Relaxed structures from a DFT study of these cases:
- dimethylbis(methylcyclopentadienyl)hafnium adsorbed on a full inhibitor layer of (dimethylamino)trimethylsilane (bound by SiMe3(NMe2) + H* → SiC3H9* + C2H7N; 2.5 per nm²) on amorphous HfO2 with 6.7 OH per nm²
- the reaction O-H* + Hf(MeCp)2Me2 → O-Hf(MeCp)2Me* + CH4 (Hf(MeCp)2Me2 = dimethylbis(methylcyclopentadienyl)hafnium) at a full inhibitor layer of (dimethylamino)trimethylsilane (bound by SiMe3(NMe2) + H* → SiC3H9* + C2H7N; 2.5 per nm²) on amorphous HfO2 with 6.7 OH per nm²
- the reaction O-[C3H9Si]* + Hf(MeCp)2Me2 → O-Hf(MeCp)2Me* + [C3H9Si]Me (Hf(MeCp)2Me2 = dimethylbis(methylcyclopentadienyl)hafnium) at a full inhibitor layer of (dimethylamino)trimethylsilane (bound by SiMe3(NMe2) + H* → SiC3H9* + C2H7N; 2.5 per nm²) on amorphous HfO2 with 6.7 OH per nm²
- the reaction O-H* + Hf(MeCp)2Me2 → O-Hf(MeCp)Me2* + MeCpH (Hf(MeCp)2Me2 = dimethylbis(methylcyclopentadienyl)hafnium) at a full inhibitor layer of (dimethylamino)trimethylsilane (bound by SiMe3(NMe2) + H* → SiC3H9* + C2H7N; 2.5 per nm²) on amorphous HfO2 with 6.7 OH per nm²
- dimethylbis(methylcyclopentadienyl)hafnium adsorbed on a full inhibitor layer of (dimethylamino)trimethylsilane (bound by SiMe3(NMe2) + H* → SiC3H9* + C2H7N; 2.5 per nm²), less one molecule per cell, on amorphous HfO2 with 6.7 OH per nm²
- the reaction O-H* + Hf(MeCp)2Me2 → O-Hf(MeCp)2Me* + CH4 (Hf(MeCp)2Me2 = dimethylbis(methylcyclopentadienyl)hafnium) at a full inhibitor layer of (dimethylamino)trimethylsilane (bound by SiMe3(NMe2) + H* → SiC3H9* + C2H7N; 2.5 per nm²), less one molecule per cell, on amorphous HfO2 with 6.7 OH per nm²
- the reaction O-H* + Hf(MeCp)2Me2 → O-Hf(MeCp)Me2* + MeCpH (Hf(MeCp)2Me2 = dimethylbis(methylcyclopentadienyl)hafnium) at a full inhibitor layer of (dimethylamino)trimethylsilane (bound by SiMe3(NMe2) + H* → SiC3H9* + C2H7N; 2.5 per nm²), less one molecule per cell, on amorphous HfO2 with 6.7 OH per nm²
- the reaction O-[C3H9Si]* + Hf(MeCp)2Me2 → O-Hf(MeCp)2Me* + [C3H9Si]Me (Hf(MeCp)2Me2 = dimethylbis(methylcyclopentadienyl)hafnium) at a full inhibitor layer of (dimethylamino)trimethylsilane (bound by SiMe3(NMe2) + H* → SiC3H9* + C2H7N; 2.5 per nm²), less one molecule per cell, on amorphous HfO2 with 6.7 OH per nm²

They can include metastable forms and reference structures, such as a clean host or a free molecule. Learned potentials proposed many of the starting structures, and made any amorphous part.

A slab (C23H58Hf29O63Si3), relaxed in r2SCAN+rVV10 with the first 49 atoms held:
176
Lattice="11.0452 0 0 -0.3012 10.8186 0 0 0 32.5" pbc="T T F"
H 3.936 6.808 6
O 4.147 7.473 6.655
H 0.503 1.544 7.021
H 2.618 3.776 7.005
O 1.034 0.885 7.479
O 1.971 3.436 7.627
H 6.892 8.544 7.691
O 1.544 9.102 7.87
O 9.528 8.735 8.066
Hf 3.057 7.979 8.209
H 4.377 10.627 8.22
O 2.018 6.307 8.3
O 4.565 9.685 8.312
O 6.901 8.257 8.61
Hf -0.088 9.996 8.559
O 10.165 4.413 8.75
Hf 2.333 1.742 8.914
O 4.261 1.958 8.916
Hf 1.026 4.792 8.981
H 6.879 6.044 8.958
O 9.872 0.572 9.287
O 6.962 5.309 9.578
O 7.571 2.533 9.751
Hf 8.725 8.243 9.782
O 1.72 0.124 9.932
Hf 5.617 9.168 10.042
O 1.548 3.061 10.13
Hf 8.717 4.309 10.109
O 3.958 7.954 10.117
Hf 5.618 2.347 10.356
O 9.403 6.454 10.389
O 10.53 9.066 10.431
O 5.564 0.263 10.567
Hf 8.797 1.012 10.78
O 7.66 9.826 10.836
O 0.983 5.385 10.872
O 5.046 4.194 10.951
O 6.887 7.56 10.973
O 9.74 2.813 11.216
Hf 6.206 5.764 11.69
O 1.466 8.172 11.661
Hf 0.733 10.249 11.7
Hf -0.152 6.857 11.828
Hf 0.517 3.438 11.92
O 7.726 4.499 11.956
O 4.279 2.079 12.061
O 6.846 1.814 12.203
Hf 3.387 7.977 12.179
O 5.192 9.052 12.168
O 9.965 0.185 12.263
O 4.175 6.125 12.348
O 0.997 1.493 12.351
Hf 5.183 0.308 12.645
O 10.283 5.044 12.596
O 2.783 10.195 12.572
Hf 4.037 3.955 12.812
O 9.402 8.104 12.805
Hf 7.376 8.681 12.756
O 2.066 4.014 13.151
O 6.746 6.882 13.478
O 6.72 10.459 13.48
Hf 7.479 3.154 13.58
O 5.804 4.322 13.6
O 0.44 9.91 13.732
O 0.386 6.876 13.918
Hf 10.779 1.07 13.992
O -0.064 3.161 14.203
O 2.993 8.103 14.243
O 8.85 1.752 14.318
Hf 10.235 5.156 14.581
O 4.206 10.812 14.558
O 3.851 2.783 14.811
O 8.289 4.703 14.845
Hf 10.14 8.611 14.752
Hf 2.251 10.077 14.755
O 6.462 1.872 14.895
H 5.737 4.916 14.946
O 7.917 8.753 14.882
O 1.547 1.234 15.078
Hf 1.864 3.342 15.104
O 3.206 5.224 15.141
Hf 7.888 0.158 15.152
Hf 7.461 6.67 15.4
Hf 1.9 6.817 15.373
O 9.605 10.531 15.384
O 9.495 6.842 15.623
O 0.755 5.035 15.822
Hf 4.831 1.457 15.913
O 5.835 5.356 15.869
O 0.98 8.638 15.869
O 3.081 10.817 16.687
O 6.673 0.273 16.84
Hf 4.171 4.866 16.922
O 2.569 3.444 17.152
O 2.937 6.627 17.204
O 6.9 7.39 17.164
H 0.222 1.393 17.342
H 10.469 2.98 17.32
H 2.743 0.157 17.389
O 5.155 2.972 17.383
H 6.064 3.105 17.67
H 6.254 6.929 17.71
C 0.042 2.304 17.921
H 9.222 10.368 17.919
H 2.955 7.128 18.022
H 8.238 8.887 18.041
Si 7.152 0.074 18.422
H 8.079 2.378 18.368
H 0.788 8.555 18.398
Si 1.628 3.109 18.492
C 8.41 9.88 18.467
O 4.852 5.488 18.691
H 10.503 2.027 18.804
H 0.708 5.381 18.752
H 5.188 9.162 18.872
C 7.558 1.772 19.119
H 0.317 10.026 19.224
H 2.403 0.882 19.308
C 0.919 9.12 19.324
C 5.427 10.124 19.332
H 4.54 10.76 19.261
C 1.26 4.692 19.395
H 1.968 9.422 19.391
H 3.662 2.117 19.467
H 6.672 2.314 19.452
H 7.599 6.477 19.509
H 8.749 9.762 19.5
C 2.592 1.926 19.566
H 7.722 4.728 19.664
H 2.168 5.2 19.731
H 9.694 7.32 19.9
H 8.232 1.703 19.977
C 7.295 5.625 20.123
Si 5.431 5.504 20.222
H 0.65 4.497 20.281
H 5.644 9.969 20.391
C 0.548 8.302 20.517
H 10.497 0.424 20.641
H 2.321 2.037 20.618
C 10.468 7.447 20.642
H 4.827 7.893 20.664
H 5.286 3.038 20.759
H 7.745 5.735 21.113
H 7.519 8.293 21.054
C 4.954 3.98 21.196
C 4.689 6.933 21.161
H 3.871 3.923 21.327
H 3.614 6.769 21.275
H 0.996 0.31 21.479
H 8.086 0.091 21.619
C 10.959 0.223 21.614
C 1.326 8.136 21.686
C 10.593 6.718 21.854
H 2.233 8.679 21.911
C 7.761 8.719 22.016
H 5.397 4.05 22.195
H 9.915 5.956 22.206
H 5.117 7.017 22.164
H 10.638 1.024 22.291
C 7.885 10.092 22.317
C 0.725 7.148 22.501
Hf 10.16 9.059 22.54
C 8 7.995 23.213
H 7.952 6.923 23.329
H 1.092 6.806 23.457
C 8.207 10.211 23.687
H 8.705 0.315 24.214
H 1.3 9.623 24.203
C 8.259 8.917 24.256
C 0.246 9.436 24.44
H -0.14 10.325 24.952
H 0.23 8.618 25.166
C 8.45 8.589 25.699
H 8.909 7.608 25.83
H 7.484 8.572 26.211
H 9.078 9.326 26.197

A slab (C23H58Hf29O63Si3), relaxed in r2SCAN+rVV10 with the first 49 atoms held:
176
Lattice="11.0452 0 0 -0.3012 10.8186 0 0 0 32.5" pbc="T T F"
H 3.936 6.808 6
O 4.147 7.473 6.655
H 0.503 1.544 7.021
H 2.618 3.776 7.005
O 1.034 0.885 7.479
O 1.971 3.436 7.627
H 6.892 8.544 7.691
O 1.544 9.102 7.869
O 9.528 8.735 8.066
Hf 3.057 7.979 8.209
H 4.377 10.627 8.22
O 2.018 6.307 8.3
O 4.565 9.685 8.312
O 6.901 8.257 8.61
Hf -0.088 9.996 8.559
O 10.165 4.413 8.75
Hf 2.333 1.742 8.914
O 4.261 1.958 8.916
Hf 1.026 4.792 8.981
H 6.879 6.044 8.958
O 9.872 0.572 9.287
O 6.962 5.309 9.578
O 7.571 2.533 9.751
Hf 8.725 8.243 9.782
O 1.72 0.124 9.932
Hf 5.617 9.168 10.042
O 1.548 3.061 10.13
Hf 8.717 4.309 10.109
O 3.958 7.954 10.117
Hf 5.618 2.347 10.356
O 9.403 6.454 10.389
O 10.53 9.066 10.431
O 5.564 0.263 10.567
Hf 8.797 1.012 10.78
O 7.66 9.826 10.836
O 0.983 5.385 10.872
O 5.046 4.194 10.951
O 6.887 7.56 10.973
O 9.74 2.813 11.216
Hf 6.206 5.764 11.69
O 1.466 8.172 11.661
Hf 0.733 10.249 11.7
Hf -0.152 6.857 11.828
Hf 0.517 3.438 11.92
O 7.726 4.499 11.956
O 4.279 2.079 12.061
O 6.846 1.814 12.203
Hf 3.387 7.977 12.179
O 5.192 9.052 12.168
O 9.962 0.182 12.264
O 0.996 1.493 12.349
O 4.175 6.125 12.345
Hf 5.176 0.305 12.643
O 10.288 5.047 12.6
O 2.785 10.192 12.568
Hf 4.038 3.954 12.809
O 9.405 8.103 12.798
Hf 7.381 8.696 12.751
O 2.068 4.016 13.152
O 6.741 6.893 13.469
O 6.708 10.464 13.491
Hf 7.487 3.149 13.58
O 5.809 4.32 13.588
O 0.44 9.912 13.734
O 0.381 6.882 13.931
Hf 10.779 1.069 13.994
O -0.065 3.162 14.202
O 2.988 8.104 14.249
O 8.85 1.744 14.316
O 4.493 0.022 14.554
Hf 10.235 5.16 14.586
O 3.861 2.8 14.818
O 8.292 4.696 14.833
Hf 10.137 8.61 14.755
Hf 2.249 10.077 14.759
O 6.476 1.89 14.925
H 5.754 4.874 14.931
O 7.935 8.766 14.858
O 1.55 1.242 15.074
Hf 1.867 3.344 15.1
O 3.214 5.243 15.147
Hf 7.888 0.154 15.165
Hf 7.439 6.67 15.372
Hf 1.895 6.826 15.397
O 9.61 10.535 15.394
O 9.475 6.844 15.631
O 0.756 5.031 15.826
Hf 4.836 1.464 15.92
O 5.854 5.314 15.856
O 0.982 8.648 15.879
O 3.084 10.815 16.685
O 6.64 0.246 16.836
Hf 4.181 4.883 16.911
O 6.732 7.51 17.014
O 2.573 3.432 17.152
O 2.901 6.588 17.244
H 10.504 2.785 17.318
H 2.788 0.071 17.434
H 0.283 1.215 17.353
O 5.134 2.978 17.423
H 6.085 7.056 17.569
H 6.053 3.08 17.697
C 0.098 2.131 17.922
H 8.297 8.79 17.869
H 7.697 4.182 18.017
H 9.144 10.353 18.033
H 2.895 7.103 18.062
C 8.337 9.726 18.426
Si 6.712 10.633 18.407
Si 1.666 2.985 18.47
H 8.294 5.759 18.488
O 5.033 5.649 18.571
H 5.062 8.791 18.649
H 10.567 1.862 18.815
H 0.612 5.183 18.826
H 8.072 2 18.927
C 7.803 4.858 18.87
H 4.364 10.361 19.043
H 3.707 1.733 19.111
C 5.259 9.743 19.145
C 7.313 1.37 19.399
C 1.233 4.515 19.43
C 2.699 1.822 19.521
H 8.589 9.499 19.465
H 2.273 0.817 19.595
H 6.414 1.966 19.553
H 8.483 4.382 19.582
H 2.125 8.982 19.586
H 2.132 5.066 19.721
Si 6.191 5.376 19.699
H 1.561 7.32 19.745
H 7.066 7.678 20.021
H -0.027 10.248 20.041
H 3.231 7.729 20.187
C 2.195 8.083 20.212
H 5.408 9.56 20.211
H 0.688 4.257 20.342
H 7.691 1.099 20.391
H 5.026 3.292 20.445
H 10.127 7.756 20.445
H 2.809 2.197 20.541
C 6.589 6.929 20.655
C 5.555 4.115 20.928
C 10.764 9.82 21
H 5.688 7.374 21.082
C 10.284 8.502 21.211
H 6.361 3.687 21.53
H 7.273 6.7 21.478
H 4.855 4.595 21.618
H 0.96 1.535 21.659
H 2.829 5.717 21.747
H 2.963 0.259 21.876
H 10.806 5.432 22.064
C -0.216 10.484 22.245
Hf 1.488 8.547 22.302
C 0.363 1.114 22.467
H 10.465 1.667 22.507
C 2.575 6.292 22.624
C 10.066 8.342 22.593
H 3.852 10.018 22.633
C 2.8 10.323 22.655
C 0.219 5.274 23.043
H 4.395 7.529 22.951
H 0.584 4.243 23.067
H 9.701 7.451 23.079
C 10.434 9.549 23.236
C 1.341 6.227 23.318
C 3.405 7.238 23.265
H 0.892 1.289 23.405
H 2.941 0.006 23.616
H 10.484 5.363 23.799
H 10.374 9.749 24.297
C 1.422 7.154 24.391
C 2.692 7.773 24.36
H 3.044 8.541 25.031
H 0.64 7.341 25.113

A slab (C23H58Hf29O63Si3), relaxed in r2SCAN+rVV10 with the first 49 atoms held:
176
Lattice="11.0452 0 0 -0.3012 10.8186 0 0 0 32.5" pbc="T T F"
H 3.936 6.808 6
O 4.147 7.473 6.655
H 0.503 1.544 7.021
H 2.618 3.776 7.005
O 1.034 0.885 7.479
O 1.971 3.436 7.627
H 6.892 8.544 7.691
O 1.544 9.102 7.869
O 9.528 8.735 8.066
Hf 3.057 7.979 8.209
H 4.377 10.627 8.22
O 2.018 6.307 8.3
O 4.565 9.685 8.312
O 6.901 8.257 8.61
Hf -0.088 9.996 8.559
O 10.165 4.413 8.75
Hf 2.333 1.742 8.914
O 4.261 1.958 8.916
Hf 1.026 4.792 8.981
H 6.879 6.044 8.958
O 9.872 0.572 9.287
O 6.962 5.309 9.578
O 7.571 2.533 9.751
Hf 8.725 8.243 9.782
O 1.72 0.124 9.932
Hf 5.617 9.168 10.042
O 1.548 3.061 10.13
Hf 8.717 4.309 10.109
O 3.958 7.954 10.117
Hf 5.618 2.347 10.356
O 9.403 6.454 10.389
O 10.53 9.066 10.431
O 5.564 0.263 10.567
Hf 8.797 1.012 10.78
O 7.66 9.826 10.836
O 0.983 5.385 10.872
O 5.046 4.194 10.951
O 6.887 7.56 10.973
O 9.74 2.813 11.216
Hf 6.206 5.764 11.69
O 1.466 8.172 11.661
Hf 0.733 10.249 11.7
Hf -0.152 6.857 11.828
Hf 0.517 3.438 11.92
O 7.726 4.499 11.956
O 4.279 2.079 12.061
O 6.846 1.814 12.203
Hf 3.387 7.977 12.179
O 5.192 9.052 12.168
O 9.963 0.184 12.265
O 4.174 6.122 12.341
O 0.995 1.493 12.35
Hf 5.184 0.307 12.646
O 10.284 5.044 12.594
O 2.783 10.195 12.57
Hf 4.037 3.957 12.811
O 9.401 8.104 12.805
Hf 7.377 8.679 12.757
O 2.067 4.005 13.149
O 6.744 6.881 13.478
O 6.722 10.457 13.479
Hf 7.48 3.152 13.581
O 5.804 4.317 13.601
O 0.439 9.91 13.731
O 0.386 6.878 13.917
Hf 10.781 1.07 13.992
O -0.065 3.161 14.203
O 2.993 8.1 14.242
O 8.852 1.752 14.319
Hf 10.234 5.158 14.579
O 4.206 10.809 14.556
O 3.854 2.788 14.841
O 8.289 4.702 14.843
Hf 10.141 8.61 14.755
Hf 2.25 10.076 14.755
O 6.461 1.866 14.889
H 5.741 4.91 14.941
O 7.916 8.752 14.884
O 1.549 1.232 15.076
Hf 1.86 3.344 15.106
O 3.199 5.22 15.13
Hf 7.89 0.157 15.151
Hf 7.46 6.666 15.401
Hf 1.9 6.82 15.376
O 9.606 10.53 15.387
O 9.494 6.841 15.622
O 0.752 5.041 15.82
Hf 4.839 1.446 15.917
O 5.837 5.346 15.868
O 0.982 8.639 15.87
O 3.084 10.805 16.684
O 6.683 0.277 16.844
Hf 4.167 4.841 16.906
O 2.53 3.459 17.159
O 2.965 6.621 17.191
O 6.902 7.384 17.168
H 0.143 1.468 17.293
H 10.388 3.055 17.311
H 2.75 0.142 17.389
O 5.119 2.94 17.405
H 6.264 6.909 17.711
H 5.993 3.059 17.791
C -0.035 2.367 17.892
H 3.036 7.126 18.004
H 9.217 10.391 17.963
H 8.241 8.905 18.079
Si 7.142 0.087 18.433
H 7.987 2.428 18.372
Si 1.558 3.146 18.48
C 8.403 9.899 18.504
H 0.67 5.428 18.729
O 4.839 5.452 18.682
H 10.431 2.065 18.77
H 5.184 9.17 18.835
H 1.38 8.201 18.899
C 7.525 1.791 19.135
H 0.135 9.409 19.107
H 2.303 0.898 19.225
H 4.514 10.757 19.226
C 5.405 10.128 19.312
C 1.208 4.735 19.381
H 6.639 2.295 19.526
H 8.73 9.787 19.542
C 2.461 1.925 19.564
H 3.533 2.125 19.565
H 7.5 6.546 19.599
C 0.946 8.896 19.626
H 2.124 5.231 19.714
H 7.659 4.81 19.837
H 1.711 9.625 19.895
H 8.244 1.734 19.958
H 9.632 7.206 20.131
Si 5.325 5.541 20.241
C 7.187 5.714 20.234
H 0.591 4.558 20.266
H 5.599 9.963 20.374
H 4.591 7.916 20.525
H 2.099 1.965 20.593
H 10.712 0.222 20.653
C 0.478 8.145 20.827
H 5.257 3.094 20.854
C 10.366 7.334 20.913
C 4.484 6.981 21.076
H 7.433 8.363 21.066
C 4.847 4.031 21.235
H 7.583 5.879 21.239
H 3.415 6.773 21.174
H 3.762 3.921 21.292
H 8.047 0.171 21.557
C 10.969 0.125 21.714
H 1.016 0.177 21.778
C 1.176 8.005 22.049
C 7.626 8.814 22.027
H 4.877 7.149 22.083
H 10.568 1.009 22.222
C 10.386 6.655 22.16
H 5.213 4.152 22.26
H 2.081 8.533 22.313
C 7.78 10.196 22.288
H 9.659 5.935 22.503
Hf 9.993 9.044 22.7
C 0.491 7.074 22.863
C 7.757 8.129 23.261
H 7.674 7.064 23.412
C 8.001 10.376 23.673
H 9.111 1.547 23.838
H 0.781 6.766 23.856
C 7.99 9.094 24.268
C 8.459 0.861 24.383
H 7.489 1.354 24.493
H 1.022 9.52 24.547
C -0.063 9.443 24.672
H 10.63 10.387 25.1
H 8.148 8.894 25.317
H 8.873 0.721 25.381
H -0.238 8.669 25.427

A slab (C9H38Hf28O63Si3), relaxed in r2SCAN+rVV10 with the first 49 atoms held:
141
Lattice="11.0452 0 0 -0.3012 10.8186 0 0 0 30" pbc="T T F"
H 3.936 6.808 6
O 4.147 7.473 6.655
H 0.503 1.544 7.021
H 2.618 3.776 7.005
O 1.034 0.885 7.479
O 1.971 3.436 7.627
H 6.892 8.544 7.691
O 1.544 9.102 7.87
O 9.528 8.735 8.066
Hf 3.057 7.979 8.209
H 4.377 10.627 8.22
O 2.018 6.307 8.3
O 4.565 9.685 8.312
O 6.901 8.257 8.61
Hf -0.088 9.996 8.559
O 10.165 4.413 8.75
Hf 2.333 1.742 8.914
O 4.261 1.958 8.916
Hf 1.026 4.792 8.981
H 6.879 6.044 8.958
O 9.872 0.572 9.287
O 6.962 5.309 9.578
O 7.571 2.533 9.751
Hf 8.725 8.243 9.782
O 1.72 0.124 9.932
Hf 5.617 9.168 10.042
O 1.548 3.061 10.13
Hf 8.717 4.309 10.109
O 3.958 7.954 10.117
Hf 5.618 2.347 10.356
O 9.403 6.454 10.389
O 10.53 9.066 10.431
O 5.564 0.263 10.567
Hf 8.797 1.012 10.78
O 7.66 9.826 10.836
O 0.983 5.385 10.872
O 5.046 4.194 10.951
O 6.887 7.56 10.973
O 9.74 2.813 11.216
Hf 6.206 5.764 11.69
O 1.466 8.172 11.661
Hf 0.733 10.249 11.7
Hf -0.152 6.857 11.828
Hf 0.517 3.438 11.92
O 7.726 4.499 11.956
O 4.279 2.079 12.061
O 6.846 1.814 12.203
Hf 3.387 7.977 12.179
O 5.192 9.052 12.168
O 9.964 0.185 12.263
O 4.173 6.123 12.346
O 0.998 1.493 12.35
Hf 5.181 0.307 12.646
O 10.282 5.044 12.593
O 2.785 10.195 12.572
Hf 4.038 3.955 12.81
O 9.401 8.105 12.805
Hf 7.375 8.682 12.758
O 2.067 4.015 13.151
O 6.741 6.884 13.476
O 6.718 10.459 13.486
Hf 7.479 3.152 13.581
O 5.803 4.319 13.6
O 0.439 9.911 13.731
O 0.387 6.876 13.914
Hf 10.778 1.069 13.99
O -0.064 3.16 14.198
O 2.995 8.101 14.244
O 8.849 1.75 14.318
O 4.505 0.001 14.559
Hf 10.234 5.157 14.577
O 3.851 2.786 14.823
O 8.288 4.701 14.843
Hf 10.138 8.612 14.753
Hf 2.25 10.079 14.755
O 6.468 1.876 14.908
O 7.916 8.752 14.884
H 5.73 4.908 14.952
O 1.546 1.233 15.078
Hf 1.862 3.343 15.103
Hf 7.887 0.158 15.16
O 3.201 5.223 15.153
Hf 7.461 6.661 15.398
Hf 1.893 6.821 15.374
O 9.604 10.531 15.385
O 9.496 6.84 15.614
O 0.751 5.034 15.817
Hf 4.835 1.46 15.918
O 5.83 5.348 15.873
O 0.983 8.642 15.867
O 3.382 0.001 16.686
O 6.669 0.264 16.85
Hf 4.164 4.87 16.928
H 10.413 2.98 17.239
O 2.539 3.441 17.164
O 2.908 6.613 17.215
O 6.913 7.375 17.159
H 0.144 1.384 17.277
H 2.738 0.165 17.381
O 5.114 2.968 17.409
H 6.332 6.867 17.739
H 5.997 3.082 17.777
C -0.033 2.298 17.851
H 2.941 7.142 18.015
H 8.35 8.906 17.994
H 9.208 10.466 18.038
Si 6.766 10.746 18.435
Si 1.551 3.082 18.457
C 8.409 9.875 18.495
H 5.235 8.848 18.587
H 10.405 2.028 18.721
H 0.642 5.352 18.72
O 4.879 5.536 18.67
H 7.857 2.268 18.82
C 5.38 9.758 19.173
H 4.448 10.328 19.155
H 2.271 0.827 19.281
C 7.233 1.55 19.363
C 1.171 4.654 19.373
H 8.692 9.696 19.537
C 2.445 1.868 19.569
H 3.523 2.046 19.557
H 6.26 2.006 19.557
H 2.086 5.142 19.713
H 7.027 7.456 19.897
H 7.603 5.813 20.136
H 3.702 7.927 20.22
H 5.586 9.479 20.209
H 7.708 1.384 20.334
H 0.55 4.461 20.252
Si 5.134 5.863 20.255
C 6.86 6.542 20.47
H 2.102 1.963 20.602
C 3.857 7.082 20.893
H 5.719 3.562 21.011
H 2.89 6.603 21.064
H 3.982 3.851 21.157
C 4.967 4.308 21.277
H 7.06 6.76 21.523
H 4.181 7.496 21.852
H 5.094 4.537 22.339

A slab (C23H58Hf29O63Si3), relaxed in r2SCAN+rVV10 with the first 49 atoms held:
176
Lattice="11.0452 0 0 -0.3012 10.8186 0 0 0 32.5" pbc="T T F"
H 3.936 6.808 6
O 4.147 7.473 6.655
H 0.503 1.544 7.021
H 2.618 3.776 7.005
O 1.034 0.885 7.479
O 1.971 3.436 7.627
H 6.892 8.544 7.691
O 1.544 9.102 7.869
O 9.528 8.735 8.066
Hf 3.057 7.979 8.209
H 4.377 10.627 8.22
O 2.018 6.307 8.3
O 4.565 9.685 8.312
O 6.901 8.257 8.61
Hf -0.088 9.996 8.559
O 10.165 4.413 8.75
Hf 2.333 1.742 8.914
O 4.261 1.958 8.916
Hf 1.026 4.792 8.981
H 6.879 6.044 8.958
O 9.872 0.572 9.287
O 6.962 5.309 9.578
O 7.571 2.533 9.751
Hf 8.725 8.243 9.782
O 1.72 0.124 9.932
Hf 5.617 9.168 10.042
O 1.548 3.061 10.13
Hf 8.717 4.309 10.109
O 3.958 7.954 10.117
Hf 5.618 2.347 10.356
O 9.403 6.454 10.389
O 10.53 9.066 10.431
O 5.564 0.263 10.567
Hf 8.797 1.012 10.78
O 7.66 9.826 10.836
O 0.983 5.385 10.872
O 5.046 4.194 10.951
O 6.887 7.56 10.973
O 9.74 2.813 11.216
Hf 6.206 5.764 11.69
O 1.466 8.172 11.661
Hf 0.733 10.249 11.7
Hf -0.152 6.857 11.828
Hf 0.517 3.438 11.92
O 7.726 4.499 11.956
O 4.279 2.079 12.061
O 6.846 1.814 12.203
Hf 3.387 7.977 12.179
O 5.192 9.052 12.168
O 9.982 0.187 12.239
O 1.005 1.509 12.356
O 4.136 6.118 12.373
Hf 5.192 0.308 12.637
O 10.285 5.038 12.59
O 2.782 10.198 12.562
Hf 4.031 3.934 12.774
O 9.366 8.117 12.789
Hf 7.335 8.644 12.8
O 2.073 4.088 13.235
O 6.723 6.847 13.466
O 6.678 10.445 13.543
Hf 7.445 3.185 13.596
O 5.775 4.334 13.571
O 0.424 9.903 13.729
O 0.388 6.918 13.87
Hf 10.726 1.046 13.967
O -0.081 3.128 14.214
O 3.004 8.148 14.248
O 8.81 1.733 14.285
O 4.425 0.2 14.521
Hf 10.316 5.159 14.56
Hf 10.071 8.59 14.723
Hf 2.251 10.139 14.723
O 3.829 3 14.849
O 8.346 4.659 14.846
O 7.873 8.689 14.925
O 1.534 1.193 15.038
O 6.466 1.962 14.983
Hf 1.842 3.215 15.143
Hf 7.848 0.184 15.192
H 5.447 5.007 15.202
Hf 7.468 6.495 15.448
Hf 1.868 6.985 15.428
O 9.554 10.517 15.351
O 9.554 6.803 15.557
O 0.967 5.065 15.652
O 0.96 8.678 15.904
Hf 4.815 1.578 15.965
O 5.727 5.43 16.039
O 3.378 0.058 16.661
O 3.213 6.319 16.658
O 6.517 0.261 16.805
H 5.396 8.259 16.763
H 10.554 2.021 16.918
O 2.464 3.406 17.172
H 0.58 0.69 17.376
O 7.542 6.86 17.359
H 2.829 0.038 17.452
O 4.983 2.895 17.602
H 8.273 3.853 17.646
H 8.513 9.042 17.617
C 0.167 1.642 17.71
Hf 4.155 4.944 17.724
H 4.156 9.047 17.707
C 5.173 8.663 17.752
H 5.893 2.955 17.924
H 6.843 6.485 17.922
H 10.593 4.523 18.017
H 2.427 7.956 18.117
Si 6.302 10.073 18.153
H 7.499 2.429 18.353
Si 1.375 2.925 18.351
C 8.102 9.668 18.409
H 5.209 7.84 18.465
H 8.7 10.579 18.508
H 10.554 1.439 18.562
C 7.984 3.381 18.591
C 0.288 4.368 18.805
O 5.834 5.291 18.784
H 0.883 5.272 18.886
H 8.898 3.103 19.12
H 0.028 7.266 19.126
C 2.036 8.241 19.078
H 2.881 1.237 19.296
H 8.22 9.092 19.332
O 3.174 5.407 19.369
H 5.031 0.654 19.518
H 8.753 6.343 19.53
C 6.02 0.209 19.648
C 0.797 7.834 19.628
C 2.355 2.102 19.71
H 10.785 4.227 19.738
Si 7.01 4.588 19.674
H 6.712 1.018 19.89
H 3.701 9.418 19.964
H 3.101 2.769 20.146
C 2.718 8.99 20.06
C 8.2 5.861 20.338
H 1.71 1.726 20.507
H 5.196 7.646 20.49
H 5.68 10.368 20.52
H 8.945 1 20.837
H 5.468 2.982 20.802
Hf 2.616 6.589 20.847
H 10.609 0.382 20.902
H 7.66 6.631 20.896
C 0.71 8.375 20.934
H 8.909 5.385 21.022
C 6.296 3.625 21.112
H 1.323 3.759 21.246
C 1.895 9.083 21.215
H 10.275 2.09 21.295
C 9.898 1.07 21.358
C 4.699 7.257 21.383
H 7.059 2.986 21.567
H -0.122 8.254 21.612
H 5.286 6.399 21.72
H 5.927 4.3 21.886
C 1.638 4.531 21.923
H -0.159 5.834 22.052
H 2.65 0.087 22.243
H 4.771 8.026 22.158
C 0.862 5.634 22.337
H 9.757 0.807 22.404
H 3.744 3.971 22.365
C 2.914 4.646 22.511
C 2.21 9.843 22.462
H 3.13 9.493 22.939
C 1.663 6.419 23.204
H 1.4 9.76 23.187
C 2.93 5.808 23.325
H 1.36 7.328 23.702
H 5.004 5.962 23.873
C 4.018 6.224 24.255
H 4.001 7.299 24.437
H 3.894 5.724 25.219
